Relaxed structures: P63/mmc Mg(0001) on C2/m CuAl(11-2)

12 cells of Mg(0001) on 2 of CuAl(11-2), with [11-20] along [1-10]; the film is strained by +4.6% and +0.3% in the plane and −1.1% along its normal. The learned potential PET-MAD placed the film on the substrate, for up to three pairs of terminations. DFT then relaxed up to 6 Å on each side of the interface, with the rest of the substrate held and the rest of the film rigid, and the same atoms of each slab alone.

The interface (Al50Cu50Mg60), relaxed in r2SCAN+rVV10:
160
Lattice="6.3022 0 0 0.0201 17.0715 0 0 0 38.4" pbc="T T F"
Cu 1.863 1.138 7.478
Cu 1.873 9.674 7.478
Al 1.257 7.365 7.813
Al 3.765 8.29 7.809
Al 1.267 15.9 7.813
Al 3.775 16.826 7.809
Al 1.709 3.488 7.857
Cu 3.208 5.741 7.914
Al 1.719 12.023 7.857
Cu 3.218 14.276 7.914
Cu 3.946 2.247 8.189
Cu 3.956 10.783 8.189
Al 5.293 4.324 8.264
Al 5.303 12.86 8.264
Al 6.083 1.038 8.61
Al 6.094 9.574 8.61
Cu 5.335 6.806 8.752
Cu 5.345 15.342 8.752
Cu 1.04 5.389 9.225
Cu 1.051 13.924 9.225
Al 2.361 1.5 9.949
Cu 3.118 4.082 9.859
Al 2.371 10.036 9.949
Cu 3.128 12.618 9.859
Al 3.103 6.582 10.217
Al 3.113 15.117 10.217
Cu 4.489 0.141 10.355
Cu 4.499 8.677 10.355
Al 4.886 2.647 10.517
Al 4.896 11.183 10.517
Cu 5.31 5.143 10.727
Cu 5.32 13.679 10.727
Al 0.384 7.286 10.776
Al 0.394 15.822 10.776
Al 1.127 3.74 11.179
Al 1.137 12.276 11.179
Cu 0.33 1.224 11.264
Cu 0.34 9.76 11.264
Cu 2.393 8.35 11.81
Cu 2.403 16.886 11.81
Cu 4.431 6.975 12.332
Cu 4.442 15.511 12.332
Al 3.638 4.455 12.36
Al 3.648 12.991 12.36
Al 4.406 0.922 12.749
Al 4.416 9.458 12.749
Cu 5.765 3.048 12.873
Cu 5.775 11.584 12.873
Al 6.196 5.558 13.036
Al 6.206 14.094 13.036
Cu 0.324 8.068 13.198
Cu 0.334 16.604 13.198
Al 1.673 1.658 13.322
Al 1.683 10.194 13.322
Cu 1.668 4.144 13.739
Al 2.45 6.661 13.711
Cu 1.678 12.679 13.739
Al 2.461 15.196 13.711
Cu 3.689 2.75 14.287
Cu 3.707 11.29 14.29
Cu 5.72 1.339 14.847
Cu 5.739 9.88 14.848
Al 4.942 7.383 14.876
Al 4.953 15.909 14.881
Al 5.701 3.826 15.266
Al 5.726 12.364 15.28
Cu 0.772 5.967 15.368
Cu 0.789 14.504 15.381
Al 1.208 8.47 15.577
Al 1.212 16.998 15.587
Cu 1.612 2.443 15.706
Cu 1.641 10.978 15.714
Al 2.964 4.547 15.896
Al 2.993 13.087 15.899
Al 3.716 1.04 16.206
Al 3.743 9.579 16.215
Cu 2.956 7.027 16.264
Cu 2.975 15.565 16.284
Cu 4.999 5.688 16.745
Cu 5.03 14.226 16.767
Cu 0.717 4.276 17.329
Cu 0.772 12.816 17.339
Al 6.266 1.72 17.382
Al 6.305 10.245 17.392
Al 0.746 6.716 17.816
Al 0.769 15.248 17.875
Cu 2.111 0.31 17.981
Cu 2.132 8.85 17.984
Al 2.421 2.855 18.161
Al 2.466 11.383 18.183
Al 4.313 7.472 18.303
Al 4.359 16.011 18.341
Al 4.873 3.818 18.402
Cu 2.855 5.371 18.352
Al 4.948 12.352 18.435
Cu 2.919 13.896 18.36
Cu 4.243 1.377 18.652
Cu 4.294 9.901 18.669
Cu 0.047 0.098 19.225
Cu 0.059 8.571 19.216
Mg 0.666 4.466 20.18
Mg 0.852 12.98 20.226
Mg 2.004 7.134 20.418
Mg 2.243 15.707 20.398
Mg 2.088 1.533 20.596
Mg 2.379 10.039 20.645
Mg 3.669 4.454 20.822
Mg 5.348 1.866 20.915
Mg 5.552 10.41 20.862
Mg 3.859 13.053 20.869
Mg 5.084 7.285 21.002
Mg 5.448 15.691 21.023
Mg 1.403 3.176 23.134
Mg 1.04 8.802 23.139
Mg 3.186 0.257 23.177
Mg 1.34 14.504 23.166
Mg 0.024 0.32 23.346
Mg 6.097 5.869 23.319
Mg 2.925 6.076 23.296
Mg 4.238 8.954 23.341
Mg 2.772 11.677 23.311
Mg 5.968 11.818 23.364
Mg 4.522 3.159 23.458
Mg 4.449 14.527 23.489
Mg 1.314 1.343 25.886
Mg 4.466 1.343 25.886
Mg 2.893 4.188 25.886
Mg 6.045 4.188 25.886
Mg 1.321 7.033 25.886
Mg 4.472 7.033 25.886
Mg 2.9 9.879 25.886
Mg 6.051 9.879 25.886
Mg 1.328 12.724 25.886
Mg 4.479 12.724 25.886
Mg 2.907 15.569 25.886
Mg 6.058 15.569 25.886
Mg 2.889 0.347 28.452
Mg 6.04 0.347 28.452
Mg 1.317 3.192 28.452
Mg 4.468 3.192 28.452
Mg 2.896 6.038 28.452
Mg 6.047 6.038 28.452
Mg 1.324 8.883 28.452
Mg 4.475 8.883 28.452
Mg 2.903 11.728 28.452
Mg 6.054 11.728 28.452
Mg 1.331 14.573 28.452
Mg 4.482 14.573 28.452
Mg 1.314 1.341 31.034
Mg 4.465 1.341 31.034
Mg 2.893 4.186 31.034
Mg 6.044 4.186 31.034
Mg 1.321 7.031 31.034
Mg 4.472 7.031 31.034
Mg 2.9 9.877 31.034
Mg 6.051 9.877 31.034
Mg 1.327 12.722 31.034
Mg 4.479 12.722 31.034
Mg 2.906 15.567 31.034
Mg 6.057 15.567 31.034

The strained slab of P63/mmc Mg(0001) alone (Mg60), relaxed in r2SCAN+rVV10:
60
Lattice="6.3022 0 0 0.0201 17.0715 0 0 0 24" pbc="T T F"
Mg 1.315 1.354 6.856
Mg 4.467 1.355 6.857
Mg 2.894 4.2 6.856
Mg 6.046 4.201 6.857
Mg 1.323 7.048 6.859
Mg 4.474 7.044 6.856
Mg 2.902 9.892 6.857
Mg 6.055 9.89 6.855
Mg 1.331 12.737 6.856
Mg 4.481 12.737 6.856
Mg 2.909 15.584 6.858
Mg 6.06 15.58 6.856
Mg 2.893 0.358 9.439
Mg 6.045 0.354 9.435
Mg 1.321 3.2 9.437
Mg 4.473 3.202 9.437
Mg 2.901 6.045 9.438
Mg 6.054 6.045 9.439
Mg 1.329 8.892 9.439
Mg 4.481 8.89 9.435
Mg 2.908 11.737 9.437
Mg 6.058 11.735 9.436
Mg 1.334 14.581 9.437
Mg 4.484 14.582 9.437
Mg 1.317 1.36 11.997
Mg 4.469 1.36 11.997
Mg 2.896 4.205 11.997
Mg 6.048 4.205 11.997
Mg 1.324 7.051 11.997
Mg 4.475 7.051 11.997
Mg 2.903 9.896 11.997
Mg 6.054 9.896 11.997
Mg 1.331 12.741 11.997
Mg 4.482 12.741 11.997
Mg 2.91 15.586 11.997
Mg 6.061 15.586 11.997
Mg 2.892 0.364 14.563
Mg 6.043 0.364 14.563
Mg 1.32 3.21 14.563
Mg 4.471 3.21 14.563
Mg 2.899 6.055 14.563
Mg 6.05 6.055 14.563
Mg 1.327 8.9 14.563
Mg 4.478 8.9 14.563
Mg 2.906 11.745 14.563
Mg 6.057 11.745 14.563
Mg 1.333 14.591 14.563
Mg 4.485 14.591 14.563
Mg 1.317 1.358 17.145
Mg 4.468 1.358 17.145
Mg 2.896 4.203 17.145
Mg 6.047 4.203 17.145
Mg 1.324 7.049 17.145
Mg 4.475 7.049 17.145
Mg 2.903 9.894 17.145
Mg 6.054 9.894 17.145
Mg 1.33 12.739 17.145
Mg 4.482 12.739 17.145
Mg 2.909 15.584 17.145
Mg 6.06 15.584 17.145

The interface (Al50Cu50Mg60), relaxed in r2SCAN+rVV10:
160
Lattice="6.3022 0 0 0.0201 17.0715 0 0 0 38.4" pbc="T T F"
Al 3.729 8.333 7.501
Al 3.739 16.868 7.501
Cu 3.199 5.82 7.615
Cu 3.209 14.355 7.615
Al 1.278 7.46 7.701
Al 1.288 15.995 7.701
Al 1.531 3.224 7.909
Al 1.541 11.76 7.909
Cu 3.858 2.219 8.007
Al 5.266 4.297 7.999
Cu 3.868 10.755 8.007
Al 5.276 12.833 7.999
Al 6.042 1.057 8.309
Al 6.052 9.593 8.309
Cu 5.325 6.798 8.473
Cu 5.335 15.334 8.473
Cu 1.033 5.372 8.965
Cu 1.044 13.908 8.965
Al 2.221 1.096 9.44
Al 2.231 9.632 9.44
Cu 3.146 4.152 9.549
Cu 3.156 12.688 9.549
Al 3.09 6.616 9.94
Al 3.1 15.152 9.94
Cu 4.483 0.145 10.082
Cu 4.493 8.681 10.082
Al 4.819 2.637 10.286
Al 4.829 11.173 10.286
Cu 5.314 5.143 10.471
Al 0.372 7.294 10.507
Cu 5.324 13.678 10.471
Al 0.383 15.83 10.507
Al 1.15 3.696 10.893
Al 1.16 12.231 10.893
Cu 0.32 1.233 10.992
Cu 0.33 9.769 10.992
Cu 2.389 8.354 11.572
Cu 2.399 16.89 11.572
Al 3.626 4.461 12.104
Cu 4.426 6.976 12.061
Al 3.636 12.997 12.104
Cu 4.436 15.512 12.061
Al 4.406 0.922 12.478
Al 4.416 9.458 12.478
Cu 5.765 3.048 12.601
Cu 5.775 11.584 12.601
Al 6.196 5.558 12.764
Al 6.206 14.094 12.764
Cu 0.324 8.068 12.927
Cu 0.334 16.604 12.927
Al 1.673 1.658 13.051
Al 1.683 10.194 13.051
Al 2.45 6.661 13.44
Al 2.461 15.196 13.44
Cu 1.668 4.144 13.467
Cu 1.678 12.679 13.467
Cu 3.697 2.748 14.031
Cu 3.707 11.276 14.034
Cu 5.73 1.351 14.572
Al 4.94 7.389 14.609
Cu 5.739 9.879 14.576
Al 4.952 15.928 14.607
Al 5.713 3.828 15.003
Al 5.727 12.354 14.997
Cu 0.776 5.98 15.102
Cu 0.786 14.514 15.092
Al 1.218 8.473 15.294
Al 1.225 17.012 15.285
Cu 1.631 2.432 15.453
Cu 1.639 10.961 15.454
Al 2.98 4.558 15.595
Al 2.992 13.087 15.581
Al 3.76 1.057 15.963
Cu 2.972 7.044 16.027
Al 3.772 9.582 15.977
Cu 2.979 15.577 16.01
Cu 5.019 5.696 16.495
Cu 5.028 14.221 16.476
Cu 0.735 4.289 17.046
Cu 0.749 12.818 17.034
Al 6.258 1.721 17.148
Al 6.28 10.231 17.167
Al 0.735 6.778 17.529
Al 0.746 15.308 17.505
Cu 2.086 0.409 17.636
Cu 2.099 8.926 17.664
Al 2.453 2.877 17.892
Al 2.468 11.406 17.886
Cu 2.899 5.325 17.989
Cu 2.919 13.852 17.957
Al 4.361 7.439 18.121
Al 4.386 15.986 18.065
Al 4.933 3.852 18.241
Al 4.943 12.374 18.22
Cu 4.26 1.362 18.505
Cu 4.275 9.892 18.509
Cu 0.044 0.059 19.051
Cu 0.055 8.578 19.115
Cu 2.268 7.186 19.448
Cu 2.304 15.724 19.379
Mg 0.87 13.35 19.844
Mg 0.85 4.83 19.903
Mg 2.22 1.636 20.384
Mg 2.196 10.144 20.359
Mg 3.872 13.626 20.525
Mg 5.552 2.249 20.628
Mg 3.868 5.064 20.571
Mg 5.513 10.812 20.637
Mg 4.273 16.596 20.902
Mg 4.262 8.046 20.989
Mg 0.867 16.193 21.316
Mg 0.878 7.683 21.455
Mg 0.985 12.033 22.924
Mg 1 3.233 23.034
Mg 4.108 3.195 23.232
Mg 4.108 12.018 23.221
Mg 2.501 14.65 23.179
Mg 5.553 14.659 23.181
Mg 2.616 0.524 23.348
Mg 5.61 5.944 23.253
Mg 2.538 5.978 23.283
Mg 5.736 0.566 23.394
Mg 2.622 9.317 23.373
Mg 5.735 9.377 23.42
Mg 2.568 1.975 25.873
Mg 5.72 1.975 25.873
Mg 0.996 4.821 25.873
Mg 4.147 4.821 25.873
Mg 2.575 7.666 25.873
Mg 5.726 7.666 25.873
Mg 1.003 10.511 25.873
Mg 4.154 10.511 25.873
Mg 2.582 13.357 25.873
Mg 5.733 13.357 25.873
Mg 1.01 16.202 25.873
Mg 4.161 16.202 25.873
Mg 2.566 0.126 28.44
Mg 5.717 0.126 28.44
Mg 0.994 2.971 28.44
Mg 4.145 2.971 28.44
Mg 2.573 5.816 28.44
Mg 5.724 5.816 28.44
Mg 1 8.662 28.44
Mg 4.152 8.662 28.44
Mg 2.579 11.507 28.44
Mg 5.73 11.507 28.44
Mg 1.007 14.352 28.44
Mg 4.158 14.352 28.44
Mg 2.569 1.977 31.021
Mg 5.72 1.977 31.021
Mg 0.997 4.823 31.021
Mg 4.148 4.823 31.021
Mg 2.576 7.668 31.021
Mg 5.727 7.668 31.021
Mg 1.004 10.513 31.021
Mg 4.155 10.513 31.021
Mg 2.583 13.358 31.021
Mg 5.734 13.358 31.021
Mg 1.01 16.204 31.021
Mg 4.161 16.204 31.021

The interface (Al50Cu50Mg60), relaxed in r2SCAN+rVV10:
160
Lattice="6.3022 0 0 0.0201 17.0715 0 0 0 38.4" pbc="T T F"
Cu 6.159 2.553 7.399
Cu 6.169 11.089 7.399
Cu 1.83 1.187 7.783
Cu 1.84 9.723 7.783
Al 1.92 3.657 7.938
Al 1.931 12.193 7.938
Al 1.248 7.318 8.085
Al 3.72 8.312 8.143
Al 1.259 15.854 8.085
Al 3.73 16.847 8.143
Cu 3.179 5.827 8.227
Cu 3.189 14.363 8.227
Cu 3.994 2.217 8.492
Al 5.208 4.437 8.501
Cu 4.004 10.753 8.492
Al 5.218 12.973 8.501
Al 6.101 0.803 9.05
Al 6.111 9.339 9.05
Cu 5.325 6.84 9.078
Cu 5.336 15.376 9.078
Cu 1.034 5.375 9.563
Cu 1.044 13.911 9.563
Cu 3.105 4.062 10.144
Cu 3.116 12.597 10.144
Al 2.356 1.536 10.233
Al 2.366 10.071 10.233
Al 3.083 6.561 10.56
Al 3.093 15.097 10.56
Cu 4.448 0.136 10.708
Cu 4.458 8.672 10.708
Al 4.907 2.659 10.803
Al 4.917 11.195 10.803
Cu 5.301 5.136 11.021
Cu 5.311 13.671 11.021
Al 0.378 7.273 11.111
Al 0.388 15.809 11.111
Al 1.137 3.747 11.512
Al 1.147 12.282 11.512
Cu 0.333 1.229 11.584
Cu 0.343 9.765 11.584
Cu 2.388 8.36 12.126
Cu 2.398 16.895 12.126
Al 3.638 4.455 12.678
Cu 4.421 6.973 12.65
Al 3.648 12.991 12.678
Cu 4.431 15.508 12.65
Al 4.406 0.922 13.067
Al 4.416 9.458 13.067
Cu 5.765 3.048 13.191
Cu 5.775 11.584 13.191
Al 6.196 5.558 13.354
Al 6.206 14.094 13.354
Cu 0.324 8.068 13.516
Cu 0.334 16.604 13.516
Al 1.673 1.658 13.64
Al 1.683 10.194 13.64
Al 2.45 6.635 14.011
Al 2.468 15.193 14.039
Cu 1.662 4.132 14.065
Cu 1.681 12.674 14.081
Cu 3.692 2.748 14.617
Cu 3.715 11.296 14.614
Cu 5.719 1.341 15.18
Al 4.934 7.391 15.177
Cu 5.744 9.881 15.154
Al 4.959 15.924 15.197
Al 5.707 3.824 15.605
Al 5.762 12.346 15.622
Cu 0.764 5.968 15.673
Cu 0.799 14.502 15.705
Al 1.219 8.462 15.839
Al 1.214 17.003 15.922
Cu 1.575 2.439 16.043
Cu 1.623 10.958 16.062
Al 2.95 4.532 16.206
Al 2.998 13.064 16.22
Cu 2.945 7.017 16.53
Al 3.769 9.602 16.523
Al 3.717 1.084 16.568
Cu 2.987 15.575 16.574
Cu 4.995 5.71 17.046
Cu 5.075 14.234 17.097
Cu 0.691 4.354 17.705
Cu 0.786 12.835 17.745
Al 6.256 1.643 17.783
Al 6.289 10.056 17.758
Al 0.697 6.87 18.122
Cu 2.108 8.861 18.157
Al 0.852 15.28 18.194
Cu 2.094 0.312 18.359
Al 2.337 2.818 18.435
Al 2.391 11.306 18.527
Al 4.447 16.147 18.49
Cu 2.825 5.414 18.571
Al 4.285 7.487 18.562
Al 4.874 12.25 18.603
Cu 3.031 13.921 18.558
Al 4.787 3.884 18.709
Cu 4.268 1.461 19.12
Cu 4.279 9.883 19.058
Mg 0.178 16.986 20.421
Mg 1.06 5.429 20.584
Mg 0.365 11.284 20.65
Mg 5.838 8.378 20.689
Mg 5.003 14.227 20.671
Mg 2.594 8.477 20.752
Mg 1.807 14.043 20.801
Mg 5.983 2.77 20.913
Mg 4.223 5.649 20.921
Mg 3.265 16.847 20.933
Mg 2.886 2.801 21.12
Mg 3.613 11.439 21.09
Mg 5.196 1.021 23.31
Mg 2.458 6.723 23.347
Mg 0.89 9.581 23.28
Mg 0.565 15.322 23.281
Mg 2.054 1.013 23.42
Mg 0.884 3.931 23.398
Mg 5.63 6.756 23.383
Mg 4.034 9.528 23.403
Mg 5.431 12.459 23.371
Mg 3.733 15.218 23.426
Mg 4.047 3.951 23.527
Mg 2.227 12.442 23.463
Mg 0.724 0.019 25.96
Mg 3.875 0.019 25.96
Mg 2.303 2.865 25.96
Mg 5.454 2.865 25.96
Mg 0.731 5.71 25.96
Mg 3.882 5.71 25.96
Mg 2.31 8.555 25.96
Mg 5.461 8.555 25.96
Mg 0.738 11.4 25.96
Mg 3.889 11.4 25.96
Mg 2.317 14.246 25.96
Mg 5.468 14.246 25.96
Mg 2.301 1.015 28.527
Mg 5.452 1.015 28.527
Mg 0.728 3.86 28.527
Mg 3.88 3.86 28.527
Mg 2.307 6.705 28.527
Mg 5.458 6.705 28.527
Mg 0.735 9.551 28.527
Mg 3.886 9.551 28.527
Mg 2.314 12.396 28.527
Mg 5.465 12.396 28.527
Mg 0.742 15.241 28.527
Mg 3.893 15.241 28.527
Mg 0.725 0.021 31.108
Mg 3.876 0.021 31.108
Mg 2.304 2.867 31.108
Mg 5.455 2.867 31.108
Mg 0.731 5.712 31.108
Mg 3.883 5.712 31.108
Mg 2.311 8.557 31.108
Mg 5.462 8.557 31.108
Mg 0.738 11.402 31.108
Mg 3.889 11.402 31.108
Mg 2.317 14.248 31.108
Mg 5.468 14.248 31.108
